Relaxed structures from a DFT study of the etch step *OH + *OH → *O + H2O(g) (H2O forming from OH and a neighbouring OH; once the site has reacted with 2 HF) on bare α-Al2O3(0001)

They can include metastable forms and reference structures, such as a clean host or a free molecule. Learned potentials proposed many of the starting structures, and made any amorphous part.

A slab (Al56FHO84), relaxed in r2SCAN+rVV10 with the first 35 atoms held:
142
Lattice="12.5758 0 0 -6.2879 10.891 0 0 0 22.5" pbc="T T F"
Al 0.001 0 6
Al 8.085 1.556 6
Al 3.594 3.112 6
Al -0.897 4.668 6
Al 7.187 6.224 6
Al 2.696 7.78 6
Al -1.796 9.335 6
O 11.002 0.59 6.137
O 1.299 1.069 6.137
O 3.871 1.453 6.137
O 6.511 2.146 6.137
O 9.383 2.625 6.137
O -0.621 3.009 6.137
O 2.019 3.702 6.137
O 4.892 4.181 6.137
O 7.464 4.565 6.137
O -2.472 5.258 6.137
O 0.401 5.737 6.137
O 2.972 6.121 6.137
O 5.612 6.814 6.137
O -4.091 7.293 6.137
O -1.519 7.677 6.137
O 1.121 8.369 6.137
O 3.994 8.848 6.137
O 6.565 9.233 6.137
O -3.37 9.925 6.137
O -0.498 10.404 6.137
O 2.074 10.789 6.137
Al 5.391 1.038 7.002
Al 0.899 2.594 7.002
Al 8.984 4.149 7.002
Al 4.492 5.705 7.002
Al 0.001 7.261 7.002
Al -4.491 8.817 7.002
Al 3.594 10.373 7.002
Al 2.692 0.52 7.28
Al 10.783 2.075 7.285
Al 6.291 3.633 7.284
Al 1.795 5.188 7.285
Al -2.695 6.74 7.283
Al 5.39 8.299 7.283
Al 0.902 9.852 7.284
O 4.28 0.061 8.287
O 6.791 0.565 8.287
O 9.598 0.933 8.278
O -0.21 1.618 8.278
O 2.308 2.116 8.281
O 5.098 2.487 8.285
O 7.861 3.166 8.29
O 10.377 3.676 8.274
O 0.618 4.048 8.283
O 3.376 4.735 8.279
O 5.891 5.227 8.28
O 8.69 5.599 8.279
O -1.113 6.29 8.281
O 1.402 6.79 8.281
O 4.204 7.158 8.282
O 6.971 7.838 8.28
O -3.09 8.334 8.276
O -0.286 8.722 8.288
O 2.482 9.399 8.28
O 4.999 9.895 8.28
O -4.776 10.264 8.275
Al 0.005 0.001 9.173
Al 8.099 1.549 9.182
Al 3.586 3.126 9.162
Al -0.902 4.667 9.174
Al 7.184 6.217 9.177
Al 2.697 7.783 9.179
Al -1.802 9.322 9.175
Al 5.39 1.04 9.548
Al 0.889 2.603 9.616
Al 8.983 4.15 9.589
Al 4.489 5.716 9.59
Al 0.007 7.26 9.591
Al -4.502 8.801 9.575
Al 3.607 10.374 9.588
O -0.635 3.234 10.441
O 8.383 0.109 10.469
O 11.191 0.484 10.468
O 1.135 0.967 10.453
O 3.878 1.652 10.498
O 6.645 2.016 10.519
O 9.191 2.529 10.479
O 2.214 3.569 10.493
O 4.708 4.089 10.467
O 7.468 4.771 10.479
O -2.304 5.153 10.475
O 0.22 5.645 10.474
O 2.98 6.326 10.484
O 5.789 6.706 10.478
O 8.301 7.195 10.477
O -1.504 7.898 10.478
O 1.299 8.264 10.481
O 3.816 8.754 10.476
O 6.587 9.443 10.479
O -3.193 9.797 10.451
O -0.683 10.35 10.517
Al 2.678 0.471 11.369
Al 10.816 2.087 11.478
Al 6.288 3.646 11.491
Al 1.779 5.17 11.501
Al -2.692 6.74 11.476
Al 5.397 8.313 11.475
Al 0.928 9.85 11.49
Al 3.593 3.156 11.728
Al 0.011 0.047 11.765
Al 8.119 1.558 11.771
Al -0.882 4.659 11.751
Al 7.187 6.23 11.759
Al 2.703 7.772 11.76
Al -1.795 9.336 11.774
Al 5.428 1.037 12.459
O 4.065 0.016 12.586
O 6.999 0.439 12.618
O 9.633 1.141 12.623
O -0.359 1.575 12.579
O 5.082 2.694 12.61
O 7.689 3.087 12.621
O -2.015 3.568 12.625
O 0.626 4.222 12.59
O 3.199 4.643 12.634
O 6.062 5.123 12.628
O 8.705 5.812 12.625
O -1.294 6.195 12.613
O 1.576 6.674 12.631
O 4.224 7.372 12.628
O 6.789 7.755 12.625
O -2.924 8.239 12.623
O -0.273 8.92 12.627
O 2.32 9.302 12.626
O 5.19 9.801 12.622
O -4.744 10.497 12.605
O 2.417 2.036 12.704
Al 8.988 4.155 12.79
Al 4.491 5.717 12.805
Al 0.003 7.26 12.796
Al -4.498 8.831 12.778
Al 3.613 10.376 12.804
Al 0.758 2.665 13.313
H 2.844 1.617 13.467
F 0.978 2.56 14.955

A slab (Al56FHO84), relaxed in r2SCAN+rVV10 with the first 35 atoms held:
142
Lattice="12.5758 0 0 -6.2879 10.891 0 0 0 22.5" pbc="T T F"
Al 0.001 0 6
Al 8.085 1.556 6
Al 3.594 3.112 6
Al -0.897 4.668 6
Al 7.187 6.224 6
Al 2.696 7.78 6
Al -1.796 9.335 6
O 11.002 0.59 6.137
O 1.299 1.069 6.137
O 3.871 1.453 6.137
O 6.511 2.146 6.137
O 9.383 2.625 6.137
O -0.621 3.009 6.137
O 2.019 3.702 6.137
O 4.892 4.181 6.137
O 7.464 4.565 6.137
O -2.472 5.258 6.137
O 0.401 5.737 6.137
O 2.972 6.121 6.137
O 5.612 6.814 6.137
O -4.091 7.293 6.137
O -1.519 7.677 6.137
O 1.121 8.369 6.137
O 3.994 8.848 6.137
O 6.565 9.233 6.137
O -3.37 9.925 6.137
O -0.498 10.404 6.137
O 2.074 10.789 6.137
Al 5.391 1.038 7.002
Al 0.899 2.594 7.002
Al 8.984 4.149 7.002
Al 4.492 5.705 7.002
Al 0.001 7.261 7.002
Al -4.491 8.817 7.002
Al 3.594 10.373 7.002
Al 2.701 0.511 7.279
Al 10.772 2.076 7.285
Al 6.295 3.629 7.284
Al 1.799 5.194 7.282
Al -2.694 6.744 7.285
Al 5.387 8.296 7.284
Al 0.898 9.857 7.289
O 4.271 0.067 8.276
O 6.795 0.561 8.277
O 9.598 0.935 8.278
O -0.206 1.612 8.286
O 2.3 2.131 8.279
O 5.114 2.489 8.269
O 7.885 3.179 8.274
O 10.41 3.672 8.299
O 0.61 4.044 8.293
O 3.357 4.713 8.3
O 5.885 5.227 8.282
O 8.7 5.601 8.283
O -1.114 6.292 8.277
O 1.402 6.781 8.28
O 4.195 7.148 8.283
O 6.968 7.845 8.283
O -3.095 8.345 8.274
O -0.286 8.709 8.274
O 2.48 9.395 8.281
O 4.989 9.887 8.276
O -4.791 10.288 8.294
Al 8.087 1.561 9.183
Al 3.636 3.091 9.157
Al -0.896 4.706 9.196
Al 7.185 6.217 9.179
Al 2.686 7.78 9.183
Al -1.789 9.335 9.175
Al 6.252 10.87 9.185
Al 0.902 2.591 9.48
Al 5.409 1.03 9.626
Al 8.986 4.146 9.599
Al 4.48 5.713 9.596
Al -0.001 7.279 9.599
Al -4.495 8.812 9.581
Al 3.576 10.371 9.595
O 3.848 1.686 10.441
O 6.705 2.056 10.443
O -3.202 9.813 10.448
O -0.687 10.286 10.445
O 8.368 0.109 10.473
O 11.178 0.47 10.466
O 9.21 2.529 10.481
O -0.532 3.169 10.549
O 4.681 4.08 10.461
O 7.469 4.774 10.478
O -2.279 5.142 10.484
O 0.208 5.655 10.477
O 2.966 6.319 10.491
O 5.782 6.708 10.476
O 8.299 7.201 10.473
O -1.516 7.891 10.476
O 1.296 8.265 10.484
O 3.81 8.748 10.478
O 6.583 9.468 10.485
O 1.14 1.069 10.55
O 2.094 3.512 10.62
Al 2.757 0.469 11.406
Al 10.737 2.056 11.52
Al 6.289 3.598 11.5
Al 1.779 5.222 11.544
Al -2.696 6.774 11.478
Al 5.382 8.302 11.482
Al 0.878 9.89 11.497
Al 12.559 0.005 11.799
Al 8.039 1.547 11.773
Al 3.67 3.126 11.753
Al -0.917 4.716 11.813
Al 7.182 6.225 11.754
Al 2.688 7.797 11.763
Al -1.777 9.386 11.774
Al 0.813 2.654 12.041
O 4.11 0.048 12.56
O 6.91 0.462 12.586
O 9.577 1.135 12.638
O -0.396 1.549 12.585
O 2.417 2.033 12.646
O 5.125 2.64 12.589
O 7.685 3.087 12.63
O -2.041 3.577 12.62
O 0.611 4.268 12.612
O 3.211 4.632 12.627
O 6.059 5.117 12.616
O 8.706 5.822 12.62
O -1.309 6.237 12.648
O 4.21 7.365 12.629
O 6.79 7.763 12.616
O -2.917 8.263 12.613
O -0.28 8.937 12.638
O 2.29 9.313 12.632
O 5.152 9.786 12.641
O -4.747 10.497 12.612
O 1.57 6.7 12.655
Al 8.967 4.163 12.81
Al 4.494 5.712 12.822
Al -0.003 7.291 12.835
Al -4.491 8.834 12.795
Al 3.577 10.378 12.835
Al 5.406 1.032 13.259
H 2.541 1.698 13.542
F 5.263 1.034 14.919

A slab (Al56FHO84), relaxed in r2SCAN+rVV10 with the first 35 atoms held:
142
Lattice="12.5758 0 0 -6.2879 10.891 0 0 0 22.5" pbc="T T F"
Al 0.001 0 6
Al 8.085 1.556 6
Al 3.594 3.112 6
Al -0.897 4.668 6
Al 7.187 6.224 6
Al 2.696 7.78 6
Al -1.796 9.335 6
O 11.002 0.59 6.137
O 1.299 1.069 6.137
O 3.871 1.453 6.137
O 6.511 2.146 6.137
O 9.383 2.625 6.137
O -0.621 3.009 6.137
O 2.019 3.702 6.137
O 4.892 4.181 6.137
O 7.464 4.565 6.137
O -2.472 5.258 6.137
O 0.401 5.737 6.137
O 2.972 6.121 6.137
O 5.612 6.814 6.137
O -4.091 7.293 6.137
O -1.519 7.677 6.137
O 1.121 8.369 6.137
O 3.994 8.848 6.137
O 6.565 9.233 6.137
O -3.37 9.925 6.137
O -0.498 10.404 6.137
O 2.074 10.789 6.137
Al 5.391 1.038 7.002
Al 0.899 2.594 7.002
Al 8.984 4.149 7.002
Al 4.492 5.705 7.002
Al 0.001 7.261 7.002
Al -4.491 8.817 7.002
Al 3.594 10.373 7.002
Al 2.691 0.52 7.28
Al 10.783 2.075 7.286
Al 6.292 3.633 7.284
Al 1.795 5.188 7.285
Al -2.695 6.739 7.283
Al 5.39 8.299 7.283
Al 0.903 9.852 7.284
O 4.281 0.06 8.287
O 6.791 0.566 8.287
O 9.599 0.933 8.277
O -0.209 1.618 8.278
O 2.31 2.117 8.282
O 5.098 2.487 8.284
O 7.859 3.164 8.293
O 10.376 3.675 8.274
O 0.618 4.048 8.283
O 3.375 4.736 8.278
O 5.891 5.227 8.279
O 8.69 5.598 8.279
O -1.112 6.29 8.281
O 1.402 6.792 8.281
O 4.204 7.158 8.282
O 6.971 7.837 8.28
O -3.091 8.333 8.275
O -0.287 8.725 8.29
O 2.482 9.399 8.28
O 4.999 9.895 8.279
O -4.776 10.264 8.274
Al 0.006 0 9.173
Al 8.103 1.547 9.185
Al 3.586 3.13 9.163
Al -0.901 4.667 9.174
Al 7.183 6.217 9.178
Al 2.697 7.784 9.18
Al -1.805 9.32 9.177
Al 5.389 1.04 9.535
Al 0.89 2.602 9.617
Al 8.982 4.15 9.591
Al 4.49 5.718 9.59
Al 0.008 7.261 9.592
Al -4.502 8.8 9.576
Al 3.608 10.374 9.589
O -0.636 3.234 10.441
O -3.193 9.795 10.45
O 8.385 0.109 10.469
O 11.192 0.485 10.468
O 1.137 0.966 10.453
O 3.885 1.648 10.502
O 6.632 2.01 10.53
O 9.188 2.528 10.48
O 2.215 3.568 10.493
O 4.707 4.092 10.465
O 7.466 4.771 10.48
O -2.304 5.153 10.475
O 0.221 5.645 10.473
O 2.979 6.328 10.483
O 5.79 6.707 10.478
O 8.302 7.195 10.477
O -1.504 7.901 10.478
O 1.3 8.266 10.482
O 3.817 8.754 10.476
O 6.587 9.444 10.478
O -0.683 10.362 10.526
Al 2.678 0.468 11.373
Al 10.817 2.087 11.479
Al 6.285 3.65 11.498
Al 1.779 5.171 11.502
Al -2.691 6.74 11.476
Al 5.398 8.314 11.475
Al 0.932 9.852 11.499
Al 3.594 3.16 11.733
Al 0.011 0.047 11.765
Al 8.121 1.557 11.78
Al -0.881 4.658 11.751
Al 7.188 6.231 11.759
Al 2.704 7.773 11.759
Al -1.796 9.336 11.781
Al 5.428 1.04 12.362
O 4.067 0.02 12.578
O 6.995 0.44 12.613
O 9.637 1.141 12.627
O -0.358 1.575 12.578
O 5.084 2.693 12.602
O 7.692 3.089 12.621
O -2.014 3.568 12.625
O 0.627 4.221 12.59
O 3.199 4.647 12.635
O 6.062 5.127 12.63
O 8.706 5.812 12.625
O -1.293 6.195 12.613
O 1.577 6.674 12.631
O 4.225 7.373 12.628
O 6.79 7.756 12.625
O -2.924 8.238 12.626
O -0.272 8.918 12.627
O 2.324 9.302 12.629
O 5.191 9.801 12.622
O -4.745 10.495 12.606
O 2.421 2.037 12.707
Al 8.99 4.157 12.794
Al 4.492 5.719 12.811
Al 0.003 7.259 12.8
Al -4.498 8.831 12.785
Al 3.616 10.376 12.81
Al 0.761 2.663 13.315
H 2.86 1.619 13.464
F 0.97 2.558 14.957

A slab (Al56F2H2O84), relaxed in r2SCAN+rVV10 with the first 35 atoms held:
144
Lattice="12.5758 0 0 -6.2879 10.891 0 0 0 22.5" pbc="T T F"
Al 0.001 0 6
Al 8.085 1.556 6
Al 3.594 3.112 6
Al -0.897 4.668 6
Al 7.187 6.224 6
Al 2.696 7.78 6
Al -1.796 9.335 6
O 11.002 0.59 6.137
O 1.299 1.069 6.137
O 3.871 1.453 6.137
O 6.511 2.146 6.137
O 9.383 2.625 6.137
O -0.621 3.009 6.137
O 2.019 3.702 6.137
O 4.892 4.181 6.137
O 7.464 4.565 6.137
O -2.472 5.258 6.137
O 0.401 5.737 6.137
O 2.972 6.121 6.137
O 5.612 6.814 6.137
O -4.091 7.293 6.137
O -1.519 7.677 6.137
O 1.121 8.369 6.137
O 3.994 8.848 6.137
O 6.565 9.233 6.137
O -3.37 9.925 6.137
O -0.498 10.404 6.137
O 2.074 10.789 6.137
Al 5.391 1.038 7.002
Al 0.899 2.594 7.002
Al 8.984 4.149 7.002
Al 4.492 5.705 7.002
Al 0.001 7.261 7.002
Al -4.491 8.817 7.002
Al 3.594 10.373 7.002
Al 2.686 0.518 7.28
Al 10.787 2.074 7.285
Al 6.294 3.64 7.279
Al 1.793 5.193 7.286
Al -2.696 6.738 7.284
Al 5.388 8.297 7.288
Al 0.905 9.846 7.285
O 4.279 0.061 8.298
O 6.793 0.574 8.291
O 9.608 0.932 8.275
O -0.201 1.615 8.281
O 2.327 2.108 8.295
O 5.088 2.482 8.282
O 7.854 3.151 8.297
O 10.377 3.671 8.276
O 0.622 4.042 8.283
O 3.372 4.743 8.271
O 5.89 5.22 8.277
O 8.691 5.594 8.272
O -1.114 6.293 8.282
O 1.392 6.798 8.275
O 4.202 7.16 8.279
O 6.974 7.842 8.273
O -3.094 8.331 8.273
O -0.296 8.738 8.3
O 2.478 9.402 8.28
O 4.999 9.895 8.279
O -4.774 10.265 8.276
Al 3.581 3.162 9.145
Al 8.132 1.534 9.183
Al -0.893 4.671 9.179
Al 7.182 6.225 9.175
Al 2.691 7.781 9.188
Al -1.826 9.305 9.185
Al -6.282 10.883 9.18
Al 5.388 1.044 9.473
Al 0.885 2.59 9.624
Al 8.995 4.15 9.584
Al 4.486 5.733 9.629
Al 0.009 7.263 9.606
Al -4.514 8.795 9.59
Al 3.611 10.361 9.6
O -0.64 3.227 10.441
O 4.704 4.047 10.44
O 7.477 4.77 10.444
O 5.812 6.712 10.446
O 8.378 0.116 10.466
O 11.191 0.485 10.469
O 1.151 0.959 10.465
O 9.164 2.523 10.486
O 2.223 3.549 10.481
O -2.303 5.151 10.471
O 0.22 5.64 10.476
O 2.95 6.332 10.452
O 8.301 7.189 10.476
O -1.509 7.913 10.485
O 1.293 8.273 10.487
O 3.813 8.75 10.474
O 6.579 9.442 10.484
O -3.195 9.791 10.454
O 3.967 1.624 10.622
O 6.56 2.004 10.574
O -0.685 10.416 10.565
Al 2.667 0.441 11.42
Al 6.31 3.717 11.4
Al 10.813 2.077 11.486
Al 1.805 5.188 11.53
Al -2.714 6.725 11.479
Al 5.377 8.278 11.498
Al 0.952 9.829 11.532
Al 3.555 3.209 11.728
Al 0.001 0.029 11.771
Al 8.11 1.541 11.806
Al -0.878 4.653 11.753
Al 7.137 6.222 11.775
Al 2.731 7.741 11.778
Al -1.818 9.306 11.818
Al 5.409 0.945 12.016
O 4.066 0 12.589
O 6.955 0.442 12.595
O 9.629 1.127 12.641
O -0.359 1.568 12.577
O 7.655 3.092 12.612
O -2.03 3.562 12.619
O 0.633 4.209 12.587
O 3.241 4.676 12.603
O 5.99 5.091 12.556
O 8.677 5.794 12.613
O -1.304 6.187 12.614
O 1.57 6.672 12.64
O 4.24 7.317 12.589
O 6.779 7.743 12.64
O -2.949 8.214 12.644
O -0.277 8.899 12.631
O 2.332 9.288 12.641
O 5.186 9.791 12.631
O -4.759 10.478 12.628
O 2.431 2.038 12.72
O 5.085 2.626 12.664
Al 8.972 4.146 12.809
Al -0.002 7.243 12.832
Al -4.517 8.814 12.837
Al 3.617 10.362 12.859
Al 0.757 2.655 13.325
Al 4.495 5.73 13.267
H 2.865 1.606 13.473
H 5.368 2.938 13.533
F 4.58 5.596 14.922
F 0.947 2.518 14.963

A slab (Al56F2H2O84), relaxed in r2SCAN+rVV10 with the first 35 atoms held:
144
Lattice="12.5758 0 0 -6.2879 10.891 0 0 0 22.5" pbc="T T F"
Al 0.001 0 6
Al 8.085 1.556 6
Al 3.594 3.112 6
Al -0.897 4.668 6
Al 7.187 6.224 6
Al 2.696 7.78 6
Al -1.796 9.335 6
O 11.002 0.59 6.137
O 1.299 1.069 6.137
O 3.871 1.453 6.137
O 6.511 2.146 6.137
O 9.383 2.625 6.137
O -0.621 3.009 6.137
O 2.019 3.702 6.137
O 4.892 4.181 6.137
O 7.464 4.565 6.137
O -2.472 5.258 6.137
O 0.401 5.737 6.137
O 2.972 6.121 6.137
O 5.612 6.814 6.137
O -4.091 7.293 6.137
O -1.519 7.677 6.137
O 1.121 8.369 6.137
O 3.994 8.848 6.137
O 6.565 9.233 6.137
O -3.37 9.925 6.137
O -0.498 10.404 6.137
O 2.074 10.789 6.137
Al 5.391 1.038 7.002
Al 0.899 2.594 7.002
Al 8.984 4.149 7.002
Al 4.492 5.705 7.002
Al 0.001 7.261 7.002
Al -4.491 8.817 7.002
Al 3.594 10.373 7.002
Al 2.691 0.518 7.278
Al 10.781 2.076 7.286
Al 6.294 3.635 7.282
Al 1.794 5.19 7.285
Al -2.696 6.74 7.285
Al 5.39 8.296 7.284
Al 0.902 9.851 7.284
O 4.283 0.062 8.285
O 6.794 0.566 8.287
O 9.601 0.932 8.278
O -0.204 1.617 8.284
O 2.309 2.115 8.287
O 5.1 2.489 8.279
O 7.86 3.159 8.294
O 10.379 3.671 8.276
O 0.617 4.046 8.284
O 3.373 4.739 8.276
O 5.89 5.227 8.276
O 8.69 5.59 8.272
O -1.114 6.292 8.281
O 1.399 6.794 8.281
O 4.2 7.159 8.281
O 6.966 7.843 8.282
O -3.093 8.335 8.273
O -0.289 8.731 8.293
O 2.481 9.4 8.281
O 4.997 9.892 8.279
O -4.776 10.268 8.274
Al 8.109 1.544 9.19
Al 3.589 3.138 9.153
Al -0.904 4.669 9.174
Al 7.186 6.215 9.174
Al 2.694 7.785 9.183
Al -1.813 9.319 9.177
Al -6.282 10.882 9.155
Al 5.399 1.044 9.518
Al 0.89 2.602 9.617
Al 8.979 4.149 9.594
Al 4.49 5.725 9.592
Al 0.001 7.267 9.596
Al -4.507 8.787 9.609
Al 3.604 10.367 9.594
O -0.631 3.229 10.448
O 8.299 7.163 10.442
O -3.2 9.808 10.438
O 8.384 0.109 10.472
O 11.193 0.49 10.459
O 1.15 0.954 10.481
O 3.892 1.657 10.481
O 6.628 2.007 10.533
O 9.19 2.524 10.483
O 2.212 3.571 10.492
O 4.703 4.094 10.457
O 7.462 4.761 10.478
O -2.305 5.15 10.476
O 0.217 5.646 10.47
O 2.973 6.329 10.484
O 5.786 6.708 10.472
O -1.511 7.913 10.471
O 1.295 8.272 10.483
O 3.82 8.754 10.483
O 6.588 9.47 10.491
O -0.694 10.392 10.549
Al 2.718 0.479 11.314
Al 10.816 2.086 11.48
Al 6.288 3.65 11.503
Al 1.775 5.184 11.499
Al -2.715 6.756 11.477
Al 5.421 8.304 11.5
Al 0.921 9.849 11.509
Al 12.548 0.018 11.72
Al 3.599 3.178 11.714
Al -0.892 4.671 11.748
Al 7.188 6.241 11.75
Al 8.122 1.551 11.789
Al 2.704 7.776 11.762
Al -1.844 9.321 11.798
Al 5.422 1.02 12.288
O 4.032 0.029 12.564
O 6.989 0.44 12.616
O 9.645 1.135 12.63
O -0.333 1.545 12.576
O 5.074 2.674 12.584
O 7.695 3.086 12.624
O -2.008 3.562 12.63
O 0.62 4.236 12.594
O 3.197 4.649 12.637
O 6.059 5.124 12.624
O 8.698 5.808 12.629
O -1.302 6.202 12.609
O 1.565 6.682 12.629
O 4.221 7.372 12.636
O 6.81 7.762 12.591
O -2.977 8.231 12.586
O -0.297 8.923 12.627
O 2.313 9.299 12.639
O 5.181 9.802 12.629
O 2.418 2.026 12.691
O -4.772 10.413 12.706
Al 8.992 4.155 12.806
Al 4.494 5.72 12.835
Al -0.01 7.268 12.818
Al 3.605 10.368 12.839
Al 0.753 2.679 13.294
Al -4.484 8.646 13.312
H 1.542 0.009 13.542
H 2.934 1.746 13.463
F 1.009 2.453 14.919
F -4.506 8.935 14.943

A slab (Al56F2H2O84), relaxed in r2SCAN+rVV10 with the first 35 atoms held:
144
Lattice="12.5758 0 0 -6.2879 10.891 0 0 0 22.5" pbc="T T F"
Al 0.001 0 6
Al 8.085 1.556 6
Al 3.594 3.112 6
Al -0.897 4.668 6
Al 7.187 6.224 6
Al 2.696 7.78 6
Al -1.796 9.335 6
O 11.002 0.59 6.137
O 1.299 1.069 6.137
O 3.871 1.453 6.137
O 6.511 2.146 6.137
O 9.383 2.625 6.137
O -0.621 3.009 6.137
O 2.019 3.702 6.137
O 4.892 4.181 6.137
O 7.464 4.565 6.137
O -2.472 5.258 6.137
O 0.401 5.737 6.137
O 2.972 6.121 6.137
O 5.612 6.814 6.137
O -4.091 7.293 6.137
O -1.519 7.677 6.137
O 1.121 8.369 6.137
O 3.994 8.848 6.137
O 6.565 9.233 6.137
O -3.37 9.925 6.137
O -0.498 10.404 6.137
O 2.074 10.789 6.137
Al 5.391 1.038 7.002
Al 0.899 2.594 7.002
Al 8.984 4.149 7.002
Al 4.492 5.705 7.002
Al 0.001 7.261 7.002
Al -4.491 8.817 7.002
Al 3.594 10.373 7.002
Al 2.694 0.517 7.282
Al 10.782 2.075 7.284
Al 6.291 3.628 7.281
Al 1.793 5.188 7.285
Al -2.692 6.742 7.281
Al 5.389 8.302 7.283
Al 0.9 9.856 7.285
O 4.272 0.067 8.288
O 6.789 0.565 8.279
O 9.595 0.938 8.277
O -0.213 1.618 8.28
O 2.3 2.112 8.278
O 5.096 2.492 8.286
O 7.869 3.178 8.276
O 10.383 3.678 8.272
O 0.62 4.046 8.282
O 3.38 4.73 8.288
O 5.89 5.229 8.289
O 8.697 5.604 8.274
O -1.107 6.285 8.279
O 1.414 6.783 8.29
O 4.202 7.154 8.288
O 6.963 7.836 8.286
O -3.091 8.335 8.277
O -0.283 8.707 8.274
O 2.48 9.402 8.278
O 4.995 9.895 8.278
O -4.782 10.262 8.276
Al 3.578 3.103 9.149
Al 8.087 1.561 9.17
Al -0.893 4.668 9.176
Al 7.198 6.223 9.175
Al 2.696 7.796 9.183
Al -1.788 9.325 9.168
Al 6.287 10.89 9.176
Al 5.391 1.026 9.612
Al 0.879 2.595 9.618
Al 9.006 4.151 9.576
Al 4.487 5.709 9.56
Al 0.004 7.256 9.593
Al -4.5 8.809 9.58
Al 3.594 10.386 9.589
O -0.641 3.235 10.443
O 8.363 0.118 10.462
O 11.183 0.488 10.466
O 1.137 0.965 10.46
O 3.869 1.685 10.508
O 6.676 2.055 10.456
O 9.189 2.541 10.478
O 2.203 3.569 10.487
O 4.717 4.077 10.493
O 7.484 4.786 10.451
O -2.301 5.157 10.475
O 0.224 5.64 10.475
O 3.014 6.3 10.528
O 5.76 6.685 10.513
O 8.288 7.196 10.478
O -1.51 7.883 10.476
O 1.301 8.256 10.481
O 3.805 8.761 10.469
O 6.579 9.444 10.481
O -3.195 9.803 10.452
O -0.688 10.287 10.45
Al 2.701 0.469 11.384
Al 6.344 3.645 11.359
Al 10.792 2.087 11.475
Al 1.767 5.161 11.515
Al -2.691 6.746 11.476
Al 5.385 8.339 11.487
Al 0.885 9.878 11.471
Al 3.556 3.117 11.705
Al 0.011 0.056 11.766
Al 8.06 1.55 11.757
Al -0.89 4.659 11.754
Al 7.183 6.23 11.773
Al 2.68 7.805 11.771
Al -1.792 9.36 11.752
Al 4.468 5.747 12.524
O 4.09 0.03 12.572
O 6.925 0.457 12.574
O 9.591 1.155 12.617
O -0.381 1.577 12.578
O 7.65 3.093 12.603
O -2.025 3.568 12.628
O 0.618 4.219 12.599
O 3.216 4.604 12.627
O 6.031 5.067 12.587
O 8.695 5.8 12.624
O -1.298 6.196 12.617
O 1.568 6.676 12.63
O 4.21 7.41 12.625
O 6.784 7.756 12.63
O -2.925 8.246 12.609
O -0.286 8.93 12.635
O 2.293 9.334 12.619
O 5.175 9.823 12.622
O -4.745 10.497 12.609
O 2.403 2.031 12.724
O 5.08 2.62 12.713
Al 8.974 4.14 12.787
Al -0.007 7.268 12.806
Al -4.499 8.832 12.794
Al 3.595 10.395 12.816
Al 5.428 0.868 13.289
Al 0.73 2.662 13.324
H 2.792 1.595 13.498
H 5.254 3.204 13.467
F 5.324 1.112 14.926
F 0.939 2.533 14.962
